Relaxed point defects in Mg2GeO4 (Pnma)

Each is one defect in a periodic cell, named by the atoms that it adds and removes. Nearby atoms may have rearranged, and its site needn't be the most stable one. Unless it was free, the lattice is the bulk crystal's, which may come from another functional.

N in place of one O atom (Ge16Mg32NO63, charge +3, atomic moments summing to 1.5 μB), loosely relaxed in r2SCAN:
112
Lattice="0 -6.0233 -9.8262 0 6.0233 -9.8262 10.2929 -6.0233 0" pbc="T T T"
O 1.704 -0.217 -18.347
Ge 0.926 -1.605 -17.524
Mg 5.145 -3.003 -17.224
Ge 9.353 -4.521 -16.889
O 6.087 -1.512 -16.207
O 0.684 1.498 -16.073
O 8.623 -5.909 -16.049
O 8.631 -3.133 -16.036
O 5.782 -4.484 -15.857
O 3.454 -3.113 -15.9
O 0.965 -1.513 -15.772
O 3.647 0.049 -15.79
Ge 4.178 -4.496 -15.039
Mg 10.278 -6.057 -14.731
Mg 7.481 -4.529 -14.723
Mg 0.021 -3.026 -14.733
Mg 10.27 -3.02 -14.706
Mg 2.791 -1.589 -14.73
Ge 6.034 -1.596 -14.47
O 9.344 -4.542 -13.73
O 6.83 -6.122 -13.599
O 6.912 -2.808 -13.561
O 4.474 -1.574 -13.57
O 9.665 -7.558 -13.396
O 1.683 -2.924 -13.432
O 1.7 -0.156 -13.434
O 4.194 -4.505 -13.288
Ge 0.972 -1.535 -12.568
Mg 2.284 1.533 -12.376
Mg 7.944 -7.546 -12.297
Mg 5.132 -6.012 -12.281
Mg 2.275 -4.512 -12.284
Mg 5.122 -3.027 -12.232
Mg 5.072 -0.006 -12.174
Mg 8.039 -1.665 -12.137
Ge 9.323 -4.605 -11.984
O 6.083 -7.518 -11.3
O 6.122 -1.486 -11.31
O 8.491 -9.187 -11.165
O 8.536 0.074 -11.157
O 0.64 1.465 -11.183
O 8.63 -6.001 -11.125
O 0.555 -4.502 -11.15
O 8.586 -3.24 -11.101
O 3.402 -5.896 -10.991
O 3.415 0.192 -11.007
O 5.748 1.521 -10.954
O 3.428 2.948 -11.012
O 5.744 -4.516 -10.926
O 3.401 -3.119 -10.914
O 0.975 -1.573 -10.794
O 0.906 4.501 -10.827
Ge 4.135 -4.538 -10.117
Ge 4.142 1.582 -10.14
Mg 2.925 -1.38 -9.963
Mg 10.071 -9.004 -9.949
Mg 2.822 -7.526 -9.876
Mg 0.046 -0.014 -9.868
Mg 0.001 2.959 -9.852
Mg 7.472 -4.541 -9.808
Mg 10.27 -0.019 -9.824
Mg 7.423 1.507 -9.798
Ge 6.147 -7.543 -9.556
Ge 6.18 -1.469 -9.551
O 9.398 -10.525 -8.815
O 9.376 -4.588 -8.829
O 4.556 -1.475 -8.771
O 6.885 -8.909 -8.679
O 4.539 -7.523 -8.732
O 6.885 -6.159 -8.693
O 6.875 -2.883 -8.715
O 6.88 -0.096 -8.67
O 1.758 -0.117 -8.553
O 9.81 -7.65 -8.46
O 9.637 -1.546 -8.528
O 1.673 3.054 -8.548
O 4.14 -4.543 -8.354
O 4.201 1.523 -8.393
N 2.369 -2.726 -7.586
Mg 5.226 -6.018 -7.479
Mg 5.233 -2.993 -7.495
Ge 0.956 -1.266 -7.512
Mg 5.162 0.028 -7.392
Mg 2.355 1.555 -7.38
Mg 7.978 -7.563 -7.33
Mg 7.987 -1.483 -7.346
Mg 2.388 -5.004 -7.202
Ge 9.334 -4.525 -7.088
O 3.2 -2.672 -6.629
O 6.067 -1.49 -6.39
O 0.637 1.452 -6.252
O 8.577 -5.904 -6.236
O 5.792 -4.358 -6.184
O 8.641 -3.111 -6.247
O 3.431 0.147 -6.068
O 0.89 -1.429 -5.803
Mg 7.521 -4.343 -4.995
Ge 4.766 -5.056 -4.938
Mg 10.196 -6.001 -4.848
Mg 2.762 -1.285 -4.792
Ge 6.085 -1.466 -4.64
O 6.31 -5.874 -4.118
O 9.266 -4.511 -3.913
O 6.794 -2.877 -3.811
O 4.483 -1.478 -3.82
O 9.609 -7.532 -3.552
O 1.686 -2.844 -3.64
O 1.621 -0.073 -3.563
O 4.143 -4.453 -3.453
Ge 0.93 -1.502 -2.741
Mg 5.12 -2.974 -2.472
Ge 9.254 -4.553 -2.165

N in place of one O atom (Ge16Mg32NO63, charge +2, atomic moments summing to 0.7 μB), loosely relaxed in r2SCAN:
112
Lattice="0 -6.0233 -9.8262 0 6.0233 -9.8262 10.2929 -6.0233 0" pbc="T T T"
Ge 0.947 -1.577 -17.51
Mg 5.145 -3.001 -17.222
Ge 9.352 -4.528 -16.883
O 6.104 -1.512 -16.211
O 0.668 1.483 -16.057
O 8.611 -5.913 -16.041
O 8.62 -3.142 -16.031
O 5.78 -4.479 -15.855
O 3.458 -3.101 -15.9
O 0.963 -1.505 -15.758
O 3.642 0.055 -15.804
Ge 4.169 -4.494 -15.044
Mg 10.284 -6.046 -14.724
Mg 7.479 -4.529 -14.723
Mg 0.015 -3.013 -14.73
Mg 10.27 -3.002 -14.713
Mg 2.791 -1.574 -14.738
Ge 6.036 -1.585 -14.474
O 9.341 -4.535 -13.715
O 6.821 -6.128 -13.602
O 6.917 -2.795 -13.562
O 4.475 -1.576 -13.574
O 9.666 -7.55 -13.389
O 1.683 -2.92 -13.426
O 1.702 -0.154 -13.424
O 4.199 -4.5 -13.293
Ge 0.973 -1.532 -12.559
Mg 2.28 1.532 -12.368
Mg 7.942 -7.542 -12.295
Mg 5.121 -6.019 -12.294
Mg 2.286 -4.518 -12.292
Mg 5.132 -3.027 -12.238
Mg 5.065 -0.014 -12.177
Mg 8.049 -1.661 -12.13
Ge 9.33 -4.605 -11.967
O 6.079 -7.523 -11.302
O 6.127 -1.486 -11.305
O 8.496 -9.186 -11.161
O 0.644 1.462 -11.163
O 8.63 -5.999 -11.115
O 0.564 -4.501 -11.15
O 8.593 -3.234 -11.09
O 8.537 0.08 -11.149
O 3.411 -5.895 -10.997
O 5.762 -4.523 -10.951
O 3.414 0.178 -11
O 5.746 1.514 -10.955
O 3.428 2.941 -11.006
O 3.426 -3.114 -10.925
O 0.972 -1.575 -10.789
O 0.921 4.509 -10.833
Ge 4.156 -4.535 -10.127
Ge 4.14 1.57 -10.137
Mg 10.071 -9.001 -9.927
Mg 2.832 -7.519 -9.866
Mg 2.904 -1.392 -9.922
Mg 7.467 -4.534 -9.794
Mg 0.048 -0.019 -9.814
Mg 10.29 -0.012 -9.818
Mg 7.426 1.493 -9.796
Mg 0.015 2.969 -9.841
Ge 6.158 -7.553 -9.557
Ge 6.169 -1.478 -9.541
O 9.392 -10.535 -8.811
O 9.368 -4.563 -8.817
O 4.548 -1.45 -8.769
O 6.886 -8.925 -8.682
O 4.553 -7.529 -8.733
O 6.91 -6.177 -8.697
O 6.844 -2.89 -8.698
O 6.881 -0.103 -8.668
O 9.809 -7.646 -8.458
O 1.723 -6.216 -8.507
O 9.653 -1.53 -8.517
O 1.726 -0.105 -8.539
O 1.684 3.075 -8.538
O 4.22 -4.581 -8.381
O 4.201 1.527 -8.392
N 2.277 -2.817 -7.723
Mg 5.253 -6.017 -7.478
Mg 5.111 -2.978 -7.464
Ge 1.038 -1.399 -7.536
Mg 5.152 0.03 -7.389
Mg 2.331 1.525 -7.39
Mg 8.019 -7.555 -7.337
Mg 7.978 -1.49 -7.345
Mg 2.421 -4.874 -7.246
Ge 9.341 -4.513 -7.075
O 3.129 -2.752 -6.637
O 6.051 -1.489 -6.392
O 8.562 -5.878 -6.225
O 5.792 -4.342 -6.176
O 8.633 -3.098 -6.239
O 0.634 1.503 -6.228
O 3.431 0.158 -6.081
O 0.85 -1.404 -5.81
Ge 4.746 -5.039 -4.951
Mg 7.518 -4.346 -5.001
Mg 10.221 -5.989 -4.86
Mg 2.759 -1.377 -4.916
Ge 6.074 -1.473 -4.644
O 6.301 -5.866 -4.119
O 9.269 -4.507 -3.908
O 6.794 -2.877 -3.808
O 4.468 -1.491 -3.835
O 1.676 -2.862 -3.637
O 1.655 -0.079 -3.581
O 9.618 -7.516 -3.537
O 4.137 -4.461 -3.448
Ge 0.954 -1.493 -2.753
Mg 5.113 -2.979 -2.474
Ge 9.261 -4.551 -2.161

N in place of one O atom (Ge40Mg80NO159, charge -1), relaxed in r2SCAN:
280
Lattice="-10.2929 -6.0233 9.8262 10.2929 -6.0233 9.8262 0 6.0233 14.7394" pbc="T T T"
Mg 0.001 -0.002 0.004
Mg -2.307 -1.505 2.497
O 0.942 -1.519 3.899
Mg -0.002 -3.013 4.918
Mg 2.838 -1.509 4.891
Mg 0.017 0.001 4.91
O -0.935 1.508 5.932
O -3.436 -2.893 6.067
O 1.697 -2.9 6.218
O -0.63 -1.505 6.241
O 1.694 -0.116 6.227
Ge 0.972 -1.508 7.067
Mg -5.149 -3.026 7.386
Mg 5.153 -3.011 7.372
Mg -2.314 -1.507 7.411
Ge -0.978 -4.517 7.688
Ge -0.967 1.508 7.682
O -4.188 -1.493 8.386
O 0.632 -4.518 8.508
O -1.687 -3.119 8.529
O -1.688 0.117 8.528
O 0.637 1.51 8.507
O -4.502 -4.516 8.645
O 5.778 -4.518 8.7
O 3.451 -3.125 8.672
O 3.449 0.113 8.681
O 0.946 -1.508 8.817
Ge 4.171 -4.518 9.518
Ge -6.111 -4.516 9.562
Mg -0.009 -6.023 9.833
Mg -0.009 -3.012 9.835
Mg 2.836 -1.505 9.796
Mg 0.005 0.003 9.831
Mg 0.008 3.017 9.833
Mg -2.88 -4.517 9.865
Mg 7.464 -4.515 9.864
Ge -4.156 -1.493 10.139
O -0.938 1.511 10.846
O -0.947 -4.518 10.852
O -5.76 -1.45 10.949
O -3.394 -6.178 10.986
O 6.847 -6.135 10.986
O -3.392 -2.857 10.983
O 6.843 -2.898 10.99
O 4.517 -1.505 10.967
O -3.433 -0.093 10.99
O -8.625 -6.155 11.12
O 1.704 -6.139 11.125
O 1.703 -2.897 11.128
O 1.707 -0.112 11.129
O -0.62 -1.498 11.16
N -6.084 -4.518 11.291
O 4.202 -4.517 11.268
Ge 0.984 -1.504 11.977
Mg -7.929 -4.517 12.196
Mg -2.315 -7.527 12.316
Mg -5.159 -6.003 12.266
Mg 5.151 -6.024 12.285
Mg 2.311 -4.519 12.251
Mg -5.161 -3.032 12.266
Mg 5.148 -3.011 12.287
Mg -2.315 -1.508 12.315
Mg -5.138 0.004 12.282
Mg 5.145 0.005 12.294
Mg 2.316 1.513 12.254
Ge -0.982 -4.519 12.601
Ge 9.333 -4.517 12.593
Ge -0.975 1.504 12.595
O -4.2 -7.532 13.305
O 6.097 -7.527 13.299
O -4.199 -1.504 13.301
O 6.094 -1.507 13.306
O 8.604 -5.908 13.442
O -9.649 -4.517 13.407
O 0.632 -4.52 13.416
O 8.604 -3.125 13.442
O -1.694 0.112 13.444
O 0.631 1.5 13.415
O -1.697 2.896 13.443
O -1.691 -5.913 13.454
O -1.691 -3.124 13.452
O -6.848 -5.933 13.642
O 3.451 -5.91 13.58
O 5.779 -4.517 13.609
O -6.848 -3.105 13.639
O 3.45 -3.126 13.585
O 3.447 0.116 13.589
O 0.952 -7.531 13.723
O -4.502 -4.518 13.672
O 0.953 -1.508 13.727
O 0.942 4.515 13.721
Ge -6.126 -4.519 14.437
Ge 4.173 -4.52 14.431
Ge 4.165 1.516 14.436
Mg 0.004 -9.035 14.744
Mg 2.841 -7.536 14.706
Mg 0.004 -6.026 14.744
Mg 0.002 -3.015 14.74
Mg -7.453 -1.503 14.713
Mg 2.838 -1.504 14.71
Mg 0.003 -0.003 14.742
Mg 0.009 3.009 14.74
Mg -2.836 -4.519 14.794
Mg 7.47 -4.52 14.77
Mg -2.831 1.501 14.775
Ge -4.168 -1.511 15.049
Ge -4.171 -7.525 15.053
Ge 6.13 -7.528 15.052
Ge 6.126 -1.51 15.056
O -0.941 -4.518 15.764
O -0.943 1.501 15.759
O -3.447 -8.922 15.9
O -5.771 -7.537 15.888
O 4.523 -7.525 15.863
O -3.441 -6.147 15.918
O 6.85 -6.132 15.895
O -3.439 -2.89 15.914
O 6.849 -2.903 15.901
O -5.768 -1.497 15.882
O 4.521 -1.514 15.876
O -3.442 -0.115 15.896
O -3.445 3.125 15.898
O 1.699 -8.928 16.028
O 1.705 -6.141 16.037
O -8.598 -2.896 16.049
O 1.702 -2.902 16.041
O 1.702 -0.118 16.043
O 1.694 3.11 16.04
O -0.623 -7.531 16.069
O -0.625 -1.509 16.069
O -0.64 4.5 16.065
O -6.091 -4.518 16.199
O 4.203 -4.519 16.18
O 4.201 1.492 16.186
Ge 0.988 -7.539 16.885
Ge 0.98 -1.51 16.889
Ge 0.971 4.502 16.886
Mg -2.31 -7.529 17.231
Mg -5.147 -6.021 17.201
Mg 5.147 -6.032 17.2
Mg -7.971 -4.517 17.161
Mg 2.316 -4.525 17.166
Mg -5.146 -3.012 17.199
Mg 5.148 -3.019 17.204
Mg -2.315 -1.506 17.23
Mg 7.985 -1.506 17.233
Mg -5.137 0 17.193
Mg 5.148 -0.004 17.199
Mg 2.315 1.506 17.165
Ge -0.971 -10.538 17.51
Ge -0.976 -4.517 17.513
Ge -0.975 1.505 17.509
O -4.2 -7.529 18.224
O -4.198 -1.505 18.218
O 6.096 -1.508 18.216
O 0.629 -10.54 18.328
O 0.632 -4.514 18.329
O 0.63 1.5 18.332
O 3.459 -9.153 18.439
O -1.701 -9.147 18.356
O -1.698 -5.907 18.361
O -1.696 -3.123 18.359
O 8.602 -3.123 18.356
O -1.695 0.111 18.355
O -1.699 2.894 18.358
O 3.444 -5.911 18.49
O -4.515 -4.518 18.532
O 5.776 -4.519 18.525
O -6.844 -3.123 18.504
O 3.449 -3.129 18.5
O -6.842 0.113 18.479
O 3.451 0.105 18.5
O -4.51 1.507 18.51
O 5.778 1.496 18.527
O 3.446 2.889 18.503
O 0.944 -7.526 18.633
O -9.348 -1.5 18.638
O 0.948 -1.508 18.639
Ge -6.121 -4.515 19.349
Ge 4.168 -4.528 19.345
Ge -6.12 1.506 19.327
Ge 4.171 1.499 19.346
Mg 2.857 -7.581 19.608
Mg -7.452 -1.496 19.62
Mg 2.836 -1.512 19.624
Mg 0.001 -9.031 19.656
Mg 0.009 -6.022 19.653
Mg -2.833 -4.516 19.694
Mg 7.463 -4.517 19.687
Mg 0.001 -3.012 19.656
Mg -0.002 -0.001 19.657
Mg -2.836 1.504 19.693
Ge -4.169 -7.526 19.973
Ge -4.166 -1.506 19.968
Ge 6.128 -1.503 19.966
O -0.951 -10.539 20.669
O -0.944 -4.515 20.673
O -0.942 1.504 20.675
O -3.449 -6.134 20.821
O -3.445 -2.9 20.815
O 6.852 -2.894 20.812
O -5.771 -1.506 20.781
O 4.522 -1.501 20.787
O -3.436 -0.118 20.809
O 6.848 -0.111 20.814
O 1.668 -8.905 20.944
O -8.595 -0.106 20.941
O -0.64 -7.512 20.978
O 1.695 -6.124 20.951
O -8.588 -2.893 20.952
O 1.699 -2.897 20.955
O -0.628 -1.508 20.981
O 9.669 -1.501 20.982
O 1.7 -0.115 20.954
O -6.09 -4.516 21.099
O 4.202 -4.504 21.095
O -6.079 1.507 21.064
O 4.202 1.503 21.097
Ge 0.972 -7.516 21.798
Ge -9.305 -1.495 21.799
Ge 0.976 -1.505 21.803
Mg -2.308 -7.529 22.149
Mg 2.316 -4.519 22.076
Mg -5.149 -3.002 22.117
Mg 5.152 -3.009 22.109
Mg 7.989 -1.504 22.146
Mg -5.149 0.016 22.127
Mg 5.15 0.002 22.113
Mg 2.31 1.506 22.079
Mg -2.316 -1.502 22.151
Ge -0.974 -4.516 22.422
O -4.189 -1.517 23.128
O 6.096 -1.503 23.128
O 0.632 -4.515 23.243
O -1.7 -5.905 23.273
O -1.693 -3.125 23.27
O -1.688 0.109 23.269
O 8.592 0.116 23.269
O 3.448 -5.902 23.41
O -4.52 -4.517 23.442
O 5.78 -4.51 23.435
O -6.852 -3.124 23.407
O 3.453 -3.118 23.408
O -6.836 0.121 23.352
O 3.45 0.114 23.41
O 0.943 -7.518 23.55
O 0.947 -1.505 23.552
Ge 4.174 -4.513 24.253
Mg -7.437 -1.452 24.523
Mg 2.836 -1.505 24.533
Mg 0.018 -9.036 24.561
Mg 0.002 -6.023 24.566
Mg -2.835 -4.517 24.604
Mg 0.001 -3.012 24.569
Ge -4.158 -1.519 24.881
Ge 6.129 -1.505 24.878
O -0.941 -4.52 25.585
O -3.444 -6.142 25.729
O -3.436 -2.919 25.732
O -5.761 -1.562 25.691
O 4.522 -1.503 25.696
O -0.629 -7.528 25.892
O 1.699 -6.136 25.865
O 1.705 -2.899 25.861
O -0.621 -1.513 25.897
O 4.206 -4.513 26.002
Ge 0.976 -7.526 26.715
Ge 0.984 -1.508 26.713
Mg 2.317 -4.518 26.987
Mg -5.141 -3.016 27.024
Mg 5.152 -3.011 27.021
Ge -0.977 -4.515 27.334
O -1.697 -5.908 28.182
O 0.631 -4.516 28.152
O -1.695 -3.124 28.184
O 3.452 -3.122 28.306
Mg 0.004 -6.018 29.484
Mg -2.832 -4.512 29.517
O -0.948 -4.516 30.498
Mg 2.356 -4.517 31.929

N in place of one O atom (Ge40Mg80NO159, atomic moments summing to 0.7 μB), relaxed in r2SCAN:
280
Lattice="-10.2929 -6.0233 9.8262 10.2929 -6.0233 9.8262 0 6.0233 14.7394" pbc="T T T"
Mg -2.314 -1.507 2.489
O 0.945 -1.507 3.896
Mg 0.001 -3.012 4.913
Mg 2.837 -1.509 4.883
Mg -0.003 -0.002 4.915
O -3.442 -2.894 6.063
O 1.701 -2.898 6.211
O -0.628 -1.507 6.24
O 1.7 -0.114 6.211
Ge 0.979 -1.507 7.059
Mg -5.143 -3.012 7.349
Mg 5.149 -3.015 7.374
Mg -2.312 -1.507 7.403
Ge -0.975 -4.516 7.68
Ge -0.979 1.505 7.682
O -4.2 -1.512 8.389
O 0.631 -4.517 8.499
O -1.696 -3.124 8.528
O -1.699 0.112 8.53
O 0.628 1.505 8.5
O -4.511 -4.517 8.649
O 5.775 -4.522 8.696
O 3.449 -3.126 8.668
O 3.448 0.114 8.671
O 0.948 -1.507 8.809
Ge -6.133 -4.518 9.463
Ge 4.168 -4.52 9.515
Mg 0.002 -6.023 9.825
Mg -2.84 -4.518 9.848
Mg 0.001 -3.012 9.826
Mg 2.837 -1.506 9.791
Mg 0.003 0 9.826
Mg -0.001 3.011 9.826
Mg 7.458 -4.517 9.86
Ge -4.169 -1.527 10.138
O -0.942 -4.517 10.844
O -0.947 1.503 10.843
O -3.422 -6.134 10.994
O 6.846 -6.136 10.983
O -3.423 -2.902 10.993
O 6.845 -2.898 10.987
O -5.774 -1.564 10.968
O 4.518 -1.504 10.96
O -3.462 -0.124 10.982
O -8.612 -6.145 11.122
O 1.703 -6.137 11.121
O 1.702 -2.898 11.123
O 1.703 -0.112 11.124
O -0.624 -1.504 11.152
N -6.166 -4.519 11.256
O 4.201 -4.517 11.265
Ge 0.983 -1.505 11.971
Mg 2.313 -4.518 12.247
Mg 2.314 1.509 12.248
Mg -2.3 -7.533 12.318
Mg -5.075 -6.013 12.337
Mg 5.147 -6.023 12.28
Mg -8.02 -4.518 12.25
Mg -5.076 -3.022 12.337
Mg 5.147 -3.011 12.284
Mg -2.3 -1.5 12.318
Mg -5.15 -0.014 12.284
Ge -0.977 -4.517 12.593
Ge 9.306 -4.517 12.596
Ge -0.975 1.508 12.593
O -4.181 -7.537 13.314
O 6.093 -7.527 13.295
O -4.181 -1.498 13.312
O 6.091 -1.503 13.302
O -1.696 -5.909 13.445
O 8.589 -5.911 13.443
O -9.675 -4.517 13.42
O 0.631 -4.517 13.412
O -1.695 -3.124 13.445
O 8.59 -3.123 13.443
O -1.694 0.116 13.441
O 0.632 1.507 13.412
O -1.698 2.899 13.44
O -6.828 -5.92 13.596
O 3.447 -5.909 13.578
O 5.775 -4.518 13.609
O -6.828 -3.116 13.596
O 3.449 -3.125 13.581
O 3.448 0.12 13.583
O 0.947 -7.529 13.718
O -4.499 -4.518 13.654
O 0.95 -1.505 13.721
O 0.942 4.518 13.718
Ge -6.127 -4.518 14.439
Ge 4.169 -4.519 14.428
Ge 4.17 1.513 14.429
Mg 2.836 -7.53 14.7
Mg 0.005 -6.024 14.738
Mg 0.006 -3.011 14.739
Mg -7.457 -1.503 14.708
Mg 2.837 -1.504 14.704
Mg 0.004 0.001 14.739
Mg 0.002 3.011 14.736
Mg -2.818 -4.518 14.796
Mg 7.457 -4.516 14.777
Mg -2.832 1.507 14.772
Ge 6.129 -7.524 15.044
Ge -4.159 -7.533 15.065
Ge -4.157 -1.503 15.062
Ge 6.125 -1.502 15.051
O -0.936 -4.517 15.761
O 9.345 -4.517 15.759
O -0.942 1.506 15.755
O -3.442 -8.928 15.907
O -5.769 -7.532 15.875
O 4.522 -7.524 15.86
O -3.439 -6.141 15.912
O 6.847 -6.135 15.9
O -3.437 -2.895 15.91
O 6.845 -2.895 15.899
O -5.768 -1.503 15.872
O 4.518 -1.501 15.871
O -3.44 -0.108 15.904
O -3.448 3.125 15.894
O 1.696 -8.921 16.024
O 1.702 -6.139 16.036
O -8.595 -2.899 16.036
O 1.704 -2.898 16.037
O 1.704 -0.114 16.037
O 1.7 3.121 16.034
O -0.628 -7.529 16.064
O -0.624 -1.506 16.065
O -0.635 4.51 16.063
O -6.092 -4.518 16.189
O 4.202 -4.519 16.178
O 4.204 1.518 16.179
Ge 0.98 -7.533 16.881
Ge 0.982 -1.506 16.884
Ge 0.971 4.508 16.885
Mg -2.307 -7.529 17.237
Mg -5.145 -6.024 17.202
Mg 5.147 -6.028 17.197
Mg -7.981 -4.518 17.164
Mg 2.314 -4.52 17.16
Mg -5.144 -3.012 17.2
Mg 5.146 -3.011 17.195
Mg -2.305 -1.504 17.235
Mg 7.98 -1.506 17.231
Mg -5.142 0.001 17.195
Mg 5.149 0.006 17.195
Mg 2.314 1.506 17.16
Ge -0.977 -10.541 17.506
Ge -0.972 -4.516 17.511
Ge -0.974 1.507 17.505
O -4.199 -7.53 18.218
O -4.196 -1.506 18.211
O 6.091 -1.505 18.212
O 0.629 -10.541 18.323
O 0.635 -4.517 18.329
O 0.632 1.507 18.326
O -1.699 -9.15 18.356
O 3.446 -9.14 18.439
O -1.696 -5.907 18.357
O -1.693 -3.124 18.358
O 8.593 -3.126 18.355
O -1.694 0.115 18.355
O -1.697 2.898 18.353
O 3.451 -5.919 18.498
O -4.516 -4.517 18.527
O 5.776 -4.519 18.519
O -6.845 -3.125 18.495
O 3.449 -3.13 18.494
O -6.845 0.112 18.483
O 3.451 0.115 18.492
O -4.515 1.508 18.513
O 5.777 1.51 18.521
O 3.45 2.899 18.495
O 0.943 -7.53 18.631
O -9.349 -1.508 18.632
O 0.949 -1.506 18.634
Ge -6.124 -4.516 19.344
Ge 4.17 -4.523 19.34
Ge -6.125 1.507 19.326
Ge 4.172 1.506 19.341
Mg 2.832 -7.55 19.611
Mg -7.458 -1.504 19.614
Mg 2.837 -1.506 19.616
Mg -0.005 -9.033 19.652
Mg 0.003 -6.022 19.651
Mg -2.832 -4.518 19.69
Mg 7.456 -4.525 19.687
Mg 0.005 -3.011 19.654
Mg 0.003 0.001 19.652
Mg -2.833 1.506 19.684
Ge -4.169 -7.528 19.967
Ge -4.163 -1.51 19.96
Ge 6.125 -1.508 19.962
O -0.949 -10.54 20.672
O -0.943 -4.515 20.671
O -0.943 1.506 20.669
O -3.448 -6.135 20.814
O -3.444 -2.899 20.814
O 6.845 -2.902 20.809
O -5.771 -1.509 20.775
O 4.519 -1.51 20.782
O -3.44 -0.117 20.804
O 6.845 -0.116 20.81
O 1.681 -8.913 20.949
O 1.7 -6.134 20.948
O -8.594 -2.898 20.949
O 1.703 -2.898 20.949
O -8.598 -0.115 20.937
O 1.702 -0.114 20.948
O -0.636 -7.52 20.977
O -0.625 -1.505 20.978
O 9.663 -1.507 20.976
O -6.091 -4.514 21.094
O 4.204 -4.53 21.09
O -6.091 1.506 21.071
O 4.203 1.505 21.091
Ge 0.97 -7.52 21.798
Ge -9.315 -1.504 21.794
Ge 0.981 -1.506 21.797
Mg -2.314 -7.525 22.146
Mg -5.146 -6.02 22.11
Mg 2.313 -4.518 22.073
Mg -5.145 -3.006 22.111
Mg 5.15 -3.018 22.106
Mg -2.31 -1.503 22.143
Mg 7.982 -1.506 22.142
Mg -5.142 0.002 22.088
Mg 5.147 -0.003 22.108
Mg 2.314 1.505 22.073
Ge -0.978 -4.516 22.421
O -4.199 -1.498 23.129
O 6.093 -1.509 23.124
O 0.629 -4.518 23.239
O -1.701 -5.907 23.269
O -1.698 -3.122 23.269
O -1.696 0.114 23.267
O 8.592 0.114 23.266
O 3.449 -5.913 23.404
O -4.517 -4.515 23.434
O 5.778 -4.524 23.432
O -6.842 -3.115 23.412
O 3.451 -3.128 23.402
O -6.847 0.105 23.351
O 3.448 0.112 23.404
O 0.944 -7.529 23.548
O 0.948 -1.506 23.546
Ge 4.172 -4.52 24.251
Mg -7.461 -1.484 24.524
Mg 2.837 -1.508 24.527
Mg -0.004 -9.033 24.567
Mg -0.002 -6.022 24.565
Mg -2.837 -4.51 24.6
Mg 0.002 -3.011 24.563
Mg 10.288 -0.002 24.565
Ge -4.168 -1.485 24.878
Ge 6.126 -1.505 24.874
O -0.948 -4.515 25.582
O -3.447 -6.133 25.725
O -3.462 -2.888 25.722
O 4.519 -1.504 25.692
O -5.774 -1.448 25.707
O -0.63 -7.528 25.891
O 1.698 -6.138 25.86
O 1.701 -2.899 25.858
O -0.624 -1.507 25.889
O 4.203 -4.519 26
Ge 0.977 -7.53 26.709
Ge 0.983 -1.507 26.708
Mg 2.312 -4.519 26.981
Mg -5.15 -2.998 27.026
Mg 5.148 -3.01 27.016
Ge -0.977 -4.519 27.332
O 0.63 -4.519 28.149
O -1.7 -5.91 28.18
O -1.697 -3.127 28.18
O 3.447 -3.123 28.307
Mg -0.002 -6.025 29.476
Mg -2.833 -4.519 29.514
Mg 0 -3.012 29.476
O -0.945 -4.518 30.495
Mg 2.31 -4.518 31.878
